Relaxed structures from a DFT study of SiHCl adsorbed on Si-terminated Mo3Si(110)

They can include metastable forms and reference structures, such as a clean host or a free molecule. Learned potentials proposed many of the starting structures, and made any amorphous part.

A slab (ClHMo48Si25), relaxed in rev-vdW-DF2 with the first 32 atoms held:
75
Lattice="11.9807 0 0 -3.9936 11.2955 0 0 0 22.5" pbc="T T F"
Si 5.99 0 6
Si 9.984 1.412 6
Si 1.997 2.824 6
Si 5.99 4.236 6
Si -1.997 5.648 6
Si 1.997 7.06 6
Si 5.99 8.472 6
Si -1.997 9.884 6
Mo 0.499 0.706 6.865
Mo 3.494 0.706 6.865
Mo -0.499 3.53 6.865
Mo 8.486 3.53 6.865
Mo 4.493 6.354 6.865
Mo 7.488 6.354 6.865
Mo 0.499 9.178 6.865
Mo 3.494 9.178 6.865
Mo 7.987 0.706 7.729
Mo 5.99 2.118 7.729
Mo 3.994 3.53 7.729
Mo 1.997 4.942 7.729
Mo 0 6.354 7.729
Mo -1.997 7.766 7.729
Mo 7.987 9.178 7.729
Mo 5.99 10.589 7.729
Mo 1.498 2.118 8.594
Mo 10.483 2.118 8.594
Mo 6.489 4.942 8.594
Mo 9.485 4.942 8.594
Mo 2.496 7.766 8.594
Mo 5.491 7.766 8.594
Mo -1.498 10.589 8.594
Mo 1.498 10.589 8.594
Si 0.01 0.004 9.437
Si 3.987 1.402 9.427
Si 7.992 2.833 9.43
Si -0.014 4.232 9.441
Si 3.996 5.664 9.439
Si 7.985 7.053 9.433
Si -0.005 8.476 9.43
Si 3.989 9.864 9.443
Mo 9.425 0.613 10.314
Mo 6.552 0.79 10.317
Mo 5.427 3.444 10.317
Mo 2.554 3.623 10.317
Mo 1.416 6.29 10.321
Mo -1.468 6.443 10.35
Mo -2.546 9.087 10.322
Mo 6.572 9.237 10.327
Mo 2.009 0.724 11.142
Mo 9.97 3.496 11.141
Mo 7.974 4.931 11.147
Mo 0.005 10.594 11.149
Mo 0.001 2.115 11.154
Mo 5.981 6.342 11.165
Mo 3.991 7.76 11.164
Mo 2 9.178 11.167
Mo 4.448 2.053 12.103
Mo 7.531 2.175 12.108
Mo 0.458 4.854 12.087
Mo 3.53 5.012 12.114
Mo 4.459 10.521 12.113
Mo 7.555 10.673 12.092
Mo 8.395 7.63 12.225
Mo -0.418 7.931 12.182
Si 6.039 0.062 12.685
Si 9.941 1.336 12.687
Si 2.045 2.888 12.688
Si 5.941 4.166 12.687
Si -1.957 5.585 12.697
Si 1.946 6.996 12.71
Si 6.032 8.539 12.704
Si -2.054 9.877 12.679
H 8.462 7.775 14.046
Si -1.834 7.524 14.12
Cl -1.86 7.393 16.182

A slab (ClHMo48Si25), relaxed in rev-vdW-DF2 with the first 32 atoms held:
75
Lattice="11.9807 0 0 -3.9936 11.2955 0 0 0 22.5" pbc="T T F"
Si 5.99 0 6
Si 9.984 1.412 6
Si 1.997 2.824 6
Si 5.99 4.236 6
Si -1.997 5.648 6
Si 1.997 7.06 6
Si 5.99 8.472 6
Si -1.997 9.884 6
Mo 0.499 0.706 6.865
Mo 3.494 0.706 6.865
Mo -0.499 3.53 6.865
Mo 8.486 3.53 6.865
Mo 4.493 6.354 6.865
Mo 7.488 6.354 6.865
Mo 0.499 9.178 6.865
Mo 3.494 9.178 6.865
Mo 7.987 0.706 7.729
Mo 5.99 2.118 7.729
Mo 3.994 3.53 7.729
Mo 1.997 4.942 7.729
Mo 0 6.354 7.729
Mo -1.997 7.766 7.729
Mo 7.987 9.178 7.729
Mo 5.99 10.589 7.729
Mo 1.498 2.118 8.594
Mo 10.483 2.118 8.594
Mo 6.489 4.942 8.594
Mo 9.485 4.942 8.594
Mo 2.496 7.766 8.594
Mo 5.491 7.766 8.594
Mo -1.498 10.589 8.594
Mo 1.498 10.589 8.594
Si 0.007 0.01 9.427
Si 3.987 1.415 9.43
Si 7.986 2.839 9.441
Si -0.001 4.225 9.437
Si 3.999 5.652 9.433
Si 7.979 7.053 9.43
Si 0.017 8.483 9.443
Si 3.979 9.876 9.439
Mo 9.415 0.621 10.317
Mo 6.522 0.805 10.321
Mo 5.416 3.472 10.349
Mo 2.564 3.608 10.323
Mo 1.469 6.256 10.327
Mo -1.431 6.442 10.314
Mo -2.555 9.091 10.317
Mo 6.549 9.268 10.317
Mo 1.993 0.7 11.149
Mo -0.014 2.101 11.142
Mo 8.013 4.967 11.141
Mo 5.995 6.369 11.147
Mo 9.986 3.53 11.154
Mo 4.001 7.779 11.165
Mo 2.001 9.183 11.164
Mo 0 10.587 11.167
Mo 7.556 2.187 12.088
Mo 0.441 4.852 12.092
Mo 8.446 7.707 12.109
Mo -0.446 7.821 12.113
Mo 4.438 10.533 12.114
Mo 7.534 10.655 12.104
Mo 4.363 1.987 12.182
Mo 3.591 5.075 12.224
Si 6.033 0.07 12.71
Si 9.938 1.346 12.689
Si 1.984 2.881 12.68
Si 6.061 4.218 12.698
Si -1.941 5.715 12.687
Si 1.946 6.999 12.704
Si 6.039 8.542 12.687
Si -2.04 9.817 12.685
H 3.478 4.966 14.044
Si 4.266 3.457 14.121
Cl 4.362 3.527 16.184

A slab (ClHMo48Si25), relaxed in rev-vdW-DF2 with the first 32 atoms held:
75
Lattice="11.9807 0 0 -3.9936 11.2955 0 0 0 22.5" pbc="T T F"
Si 5.99 0 6
Si 9.984 1.412 6
Si 1.997 2.824 6
Si 5.99 4.236 6
Si -1.997 5.648 6
Si 1.997 7.06 6
Si 5.99 8.472 6
Si -1.997 9.884 6
Mo 0.499 0.706 6.865
Mo 3.494 0.706 6.865
Mo -0.499 3.53 6.865
Mo 8.486 3.53 6.865
Mo 4.493 6.354 6.865
Mo 7.488 6.354 6.865
Mo 0.499 9.178 6.865
Mo 3.494 9.178 6.865
Mo 7.987 0.706 7.729
Mo 5.99 2.118 7.729
Mo 3.994 3.53 7.729
Mo 1.997 4.942 7.729
Mo 0 6.354 7.729
Mo -1.997 7.766 7.729
Mo 7.987 9.178 7.729
Mo 5.99 10.589 7.729
Mo 1.498 2.118 8.594
Mo 10.483 2.118 8.594
Mo 6.489 4.942 8.594
Mo 9.485 4.942 8.594
Mo 2.496 7.766 8.594
Mo 5.491 7.766 8.594
Mo -1.498 10.589 8.594
Mo 1.498 10.589 8.594
Si 0.018 0.003 9.438
Si 3.981 1.403 9.43
Si 7.989 2.826 9.431
Si -0.008 4.224 9.435
Si 3.991 5.666 9.438
Si 7.979 7.049 9.436
Si 3.987 9.868 9.431
Si 0.01 8.485 9.452
Mo 9.44 0.615 10.312
Mo 5.421 3.458 10.312
Mo 2.553 3.617 10.313
Mo 1.4 6.305 10.331
Mo -1.448 6.423 10.281
Mo -2.507 9.069 10.333
Mo 6.552 9.261 10.314
Mo 6.542 0.781 10.351
Mo 2.019 9.177 11.145
Mo -0.008 10.615 11.137
Mo 1.986 0.718 11.16
Mo -0.006 2.116 11.162
Mo 9.975 3.518 11.155
Mo 7.979 4.93 11.156
Mo 5.991 6.348 11.162
Mo 4.006 7.76 11.161
Mo 4.446 2.083 12.093
Mo 7.561 2.221 12.083
Mo 0.429 4.855 12.076
Mo 3.541 4.998 12.113
Mo 8.429 7.67 12.076
Mo 4.475 10.532 12.092
Mo 7.526 10.652 12.113
Mo -0.425 7.866 12.304
Si 6.071 0.113 12.745
Si 9.941 1.345 12.695
Si 2.039 2.891 12.689
Si 5.942 4.173 12.696
Si -1.951 5.712 12.661
Si 1.976 6.953 12.704
Si 6.04 8.534 12.689
Si -2.087 9.83 12.704
Si 0.722 9.565 13.518
H -0.557 7.67 14.005
Cl 0.861 9.847 15.574

A slab (ClHMo48Si25), relaxed in rev-vdW-DF2 with the first 32 atoms held:
75
Lattice="11.9807 0 0 -3.9936 11.2955 0 0 0 22.5" pbc="T T F"
Si 5.99 0 6
Si 9.984 1.412 6
Si 1.997 2.824 6
Si 5.99 4.236 6
Si -1.997 5.648 6
Si 1.997 7.06 6
Si 5.99 8.472 6
Si -1.997 9.884 6
Mo 0.499 0.706 6.865
Mo 3.494 0.706 6.865
Mo -0.499 3.53 6.865
Mo 8.486 3.53 6.865
Mo 4.493 6.354 6.865
Mo 7.488 6.354 6.865
Mo 0.499 9.178 6.865
Mo 3.494 9.178 6.865
Mo 7.987 0.706 7.729
Mo 5.99 2.118 7.729
Mo 3.994 3.53 7.729
Mo 1.997 4.942 7.729
Mo 0 6.354 7.729
Mo -1.997 7.766 7.729
Mo 7.987 9.178 7.729
Mo 5.99 10.589 7.729
Mo 1.498 2.118 8.594
Mo 10.483 2.118 8.594
Mo 6.489 4.942 8.594
Mo 9.485 4.942 8.594
Mo 2.496 7.766 8.594
Mo 5.491 7.766 8.594
Mo -1.498 10.589 8.594
Mo 1.498 10.589 8.594
Si 0.016 0.012 9.441
Si 3.981 1.402 9.44
Si 7.994 2.834 9.428
Si -0.004 4.238 9.429
Si 3.994 5.662 9.435
Si 7.986 7.047 9.438
Si 0.01 8.473 9.445
Si 3.985 9.879 9.428
Mo 9.426 0.621 10.316
Mo 6.547 0.79 10.318
Mo 5.423 3.443 10.319
Mo 2.533 3.619 10.318
Mo -1.427 6.435 10.328
Mo -2.531 9.081 10.323
Mo 6.555 9.266 10.313
Mo 1.425 6.281 10.357
Mo 9.982 3.523 11.149
Mo 7.979 4.93 11.145
Mo 4.024 7.789 11.13
Mo 2 0.712 11.162
Mo 0.002 2.119 11.163
Mo 5.997 6.353 11.152
Mo 2.001 9.195 11.158
Mo 0.002 10.593 11.17
Mo 4.442 2.058 12.118
Mo 7.535 2.184 12.101
Mo 3.57 5.008 12.064
Mo 8.434 7.683 12.096
Mo 4.451 10.528 12.104
Mo 7.529 10.649 12.11
Mo 0.371 4.816 12.195
Mo -0.435 7.873 12.192
Si 6.036 0.072 12.691
Si 9.939 1.349 12.686
Si 2.043 2.895 12.707
Si 5.952 4.17 12.689
Si -1.996 5.696 12.677
Si 2.084 7.067 12.678
Si 6.044 8.537 12.684
Si -2.061 9.83 12.685
Si 0.872 5.918 14.336
Cl -0.327 7.7 14.885
H 1.55 5.642 15.643

A slab (ClHMo48Si25), relaxed in rev-vdW-DF2 with the first 32 atoms held:
75
Lattice="11.9807 0 0 -3.9936 11.2955 0 0 0 22.5" pbc="T T F"
Si 5.99 0 6
Si 9.984 1.412 6
Si 1.997 2.824 6
Si 5.99 4.236 6
Si -1.997 5.648 6
Si 1.997 7.06 6
Si 5.99 8.472 6
Si -1.997 9.884 6
Mo 0.499 0.706 6.865
Mo 3.494 0.706 6.865
Mo -0.499 3.53 6.865
Mo 8.486 3.53 6.865
Mo 4.493 6.354 6.865
Mo 7.488 6.354 6.865
Mo 0.499 9.178 6.865
Mo 3.494 9.178 6.865
Mo 7.987 0.706 7.729
Mo 5.99 2.118 7.729
Mo 3.994 3.53 7.729
Mo 1.997 4.942 7.729
Mo 0 6.354 7.729
Mo -1.997 7.766 7.729
Mo 7.987 9.178 7.729
Mo 5.99 10.589 7.729
Mo 1.498 2.118 8.594
Mo 10.483 2.118 8.594
Mo 6.489 4.942 8.594
Mo 9.485 4.942 8.594
Mo 2.496 7.766 8.594
Mo 5.491 7.766 8.594
Mo -1.498 10.589 8.594
Mo 1.498 10.589 8.594
Si 3.984 1.407 9.439
Si 7.992 2.835 9.434
Si -0.011 4.218 9.435
Si 3.992 5.651 9.437
Si 7.976 7.045 9.434
Si 0.014 8.481 9.435
Si 3.987 9.872 9.43
Si 7.986 11.293 9.446
Mo 9.422 0.624 10.311
Mo 6.552 0.787 10.312
Mo 5.419 3.461 10.337
Mo 2.547 3.617 10.329
Mo 1.443 6.259 10.306
Mo -1.435 6.438 10.314
Mo -2.541 9.09 10.306
Mo 6.537 9.233 10.367
Mo 8.012 4.946 11.131
Mo 3.965 7.755 11.125
Mo 1.993 0.704 11.161
Mo 0 2.116 11.161
Mo 9.987 3.522 11.156
Mo 5.976 6.337 11.152
Mo 1.992 9.185 11.152
Mo -0.004 10.588 11.157
Mo 4.425 2.023 12.086
Mo 7.552 2.155 12.104
Mo 0.444 4.881 12.093
Mo 8.457 7.72 12.076
Mo -0.465 7.832 12.107
Mo 4.443 10.527 12.094
Mo 7.553 10.675 12.084
Mo 3.545 5.043 12.157
Si 6.034 0.061 12.686
Si 9.946 1.339 12.692
Si 2.043 2.901 12.697
Si 5.998 4.091 12.693
Si -1.958 5.714 12.688
Si 1.911 7.016 12.658
Si -2.041 9.823 12.691
Si 6.002 8.573 12.8
Si 5.909 6.387 13.725
Cl 4.062 5.895 14.794
H 6.912 6.143 14.806
